Relaxed point defects in HgZnCuAlTe4 (I-4)

Each is one defect in a periodic cell, named by the atoms that it adds and removes. Nearby atoms may have rearranged, and its site needn't be the most stable one. Unless it was free, the lattice is the bulk crystal's, which may come from another functional.

One interstitial H atom (Al6Cu6HHg6Te24Zn6, charge +1), relaxed in r2SCAN+rVV10:
49
Lattice="3.0772 -9.2317 -6.1296 3.0772 9.2317 -6.1296 9.2317 -3.0772 6.1296" pbc="T T T"
Cu 6.169 -3.081 -9.19
Al 9.312 -0.097 -9.115
Cu 5.845 3.347 -8.919
Te 4.71 -4.657 -7.774
Te 7.582 -1.497 -7.739
Te 4.686 1.445 -7.735
Zn 6.25 -6.064 -6.217
Hg 9.252 -3.088 -6.117
Hg 3.113 -3.034 -6.141
Zn 6.175 0.006 -6.114
Zn 12.276 -0.012 -6.131
Hg 9.257 3.051 -6.079
Zn 6.133 6.155 -6.13
Te 4.853 -7.826 -4.733
Te 13.768 -4.755 -4.472
Te 7.646 -4.719 -4.484
Te 4.672 -1.419 -4.493
Te 10.816 -1.429 -4.494
Te 7.646 1.431 -4.491
Te 4.675 4.723 -4.497
H 4.005 -6.784 -3.596
Cu 9.244 -6.163 -3.071
Al 6.158 -3.061 -3.082
Al 12.281 -3.082 -3.08
Cu 3.072 0.007 -3.067
Cu 9.23 -0.002 -3.056
Al 6.172 3.087 -3.077
Cu 9.228 6.148 -3.072
Te 10.634 -10.675 -1.67
Te 4.536 1.589 -1.657
Te 7.801 -7.732 -1.632
Te 10.661 -4.57 -1.639
Te 4.555 -4.549 -1.6
Te 1.643 -1.592 -1.647
Te 7.796 -1.593 -1.638
Te 10.669 1.592 -1.643
Te 7.801 4.57 -1.636
Hg 12.099 6.02 -0.137
Zn 9.238 -3.074 -0.023
Hg 6.178 0.006 -0.001
Hg 12.292 0.029 0.023
Zn 9.224 3.066 -0.026
Te 10.675 -7.741 1.572
Te 7.747 -4.487 1.623
Te 4.58 -1.662 1.606
Te 10.72 -1.651 1.619
Te 7.753 1.645 1.623
Al 9.247 0.002 3.035
Al 9.205 -6.135 3.054

One interstitial H atom (Al6Cu6HHg6Te24Zn6, charge -1), loosely relaxed in r2SCAN+rVV10:
49
Lattice="3.0772 -9.2317 -6.1296 3.0772 9.2317 -6.1296 9.2317 -3.0772 6.1296" pbc="T T T"
Hg 6.115 -0.009 -12.171
Cu 6.096 -3.12 -9.131
Al 9.214 -0.005 -9.112
Te 4.755 1.506 -7.88
Te 4.663 -4.694 -7.687
Te 7.557 -1.511 -7.715
Zn 6.061 0.029 -6.16
Hg 3.122 2.98 -6.173
Zn 6.205 -6.2 -6.128
Hg 9.244 -3.08 -6.101
Zn 12.328 -0.004 -6.079
Zn 6.068 6.201 -5.984
Hg 9.285 3.004 -5.946
Te 4.703 -7.612 -4.469
Te 7.738 -4.82 -4.526
Te 13.748 -4.768 -4.466
Te 4.587 -1.366 -4.505
Te 10.821 -1.44 -4.473
Te 7.603 1.362 -4.457
H 4.771 -4.389 -4.425
Te 4.595 4.675 -4.442
Cu 3.793 -5.379 -3.6
Al 5.729 -3.498 -3.386
Cu 9.254 -6.264 -3.072
Cu 2.993 0.018 -3.052
Al 6.133 3.038 -3.054
Al 12.289 -3.092 -3.023
Cu 9.15 -0.124 -2.984
Al 12.283 3.065 -2.996
Cu 9.214 6.157 -3.016
Te 7.616 -1.806 -1.795
Te 10.572 -4.551 -1.685
Te 10.669 -10.721 -1.588
Te 7.788 -7.751 -1.563
Te 1.612 -1.59 -1.566
Te 4.508 1.54 -1.633
Te 10.629 1.531 -1.615
Te 7.782 4.529 -1.625
Te 4.505 -4.572 -1.302
Zn 9.121 -3.039 -0.067
Hg 6.214 -0.154 -0.1
Hg 12.224 -6.023 -0.023
Zn 9.205 3.024 0.009
Te 10.666 -1.661 1.595
Te 7.72 1.547 1.607
Te 10.701 -7.74 1.662
Te 7.766 -4.492 1.705
Te 4.544 -1.612 1.703
Al 9.238 -0.019 3.078

One interstitial H atom (Al6Cu6HHg6Te24Zn6, atomic moments summing to 0.5 μB), loosely relaxed in r2SCAN+rVV10:
49
Lattice="3.0772 -9.2317 -6.1296 3.0772 9.2317 -6.1296 9.2317 -3.0772 6.1296" pbc="T T T"
Cu 6.163 -3.082 -9.182
Cu 5.881 3.293 -8.998
Te 4.712 -4.665 -7.756
Te 7.596 -1.468 -7.774
Te 4.66 1.49 -7.703
Zn 6.273 -6.089 -6.221
Hg 3.09 -3.067 -6.106
Hg 9.219 -3.071 -6.121
Zn 6.168 0.017 -6.138
Zn 12.279 0.003 -6.115
Te 5.035 -7.929 -4.831
Te 7.637 -4.712 -4.476
Te 13.777 -4.727 -4.463
Te 4.679 -1.416 -4.505
Te 10.816 -1.434 -4.487
Te 7.679 1.438 -4.531
Te 4.682 4.736 -4.5
H 3.697 -6.787 -3.803
Al 6.27 -9.324 -3.05
Cu 9.245 -6.149 -3.061
Al 6.14 -3.063 -3.066
Cu 3.079 -0.004 -3.06
Cu 9.238 0.013 -3.058
Al 6.206 3.089 -3.116
Al 12.291 -3.066 -3.047
Cu 9.271 6.11 -3.018
Te 1.629 -1.612 -1.663
Te 4.574 1.606 -1.702
Te 10.649 -10.701 -1.602
Te 7.811 -7.741 -1.635
Te 10.662 -4.56 -1.616
Te 4.508 -4.53 -1.616
Te 7.793 -1.58 -1.644
Te 10.662 1.605 -1.621
Te 7.799 4.557 -1.61
Hg 6.167 -6.137 -0.027
Zn 9.222 -3.059 -0.009
Zn 3.075 -3.037 0.004
Hg 6.139 -0.003 0.005
Zn 9.225 3.067 0.017
Hg 12.215 6.075 -0.039
Hg 12.26 0.02 0.07
Te 10.649 -7.741 1.606
Te 7.73 -4.491 1.618
Te 4.652 -1.726 1.646
Te 7.74 1.632 1.642
Te 10.689 -1.651 1.663
Al 9.194 -6.133 3.045
Al 9.217 -0.005 3.085
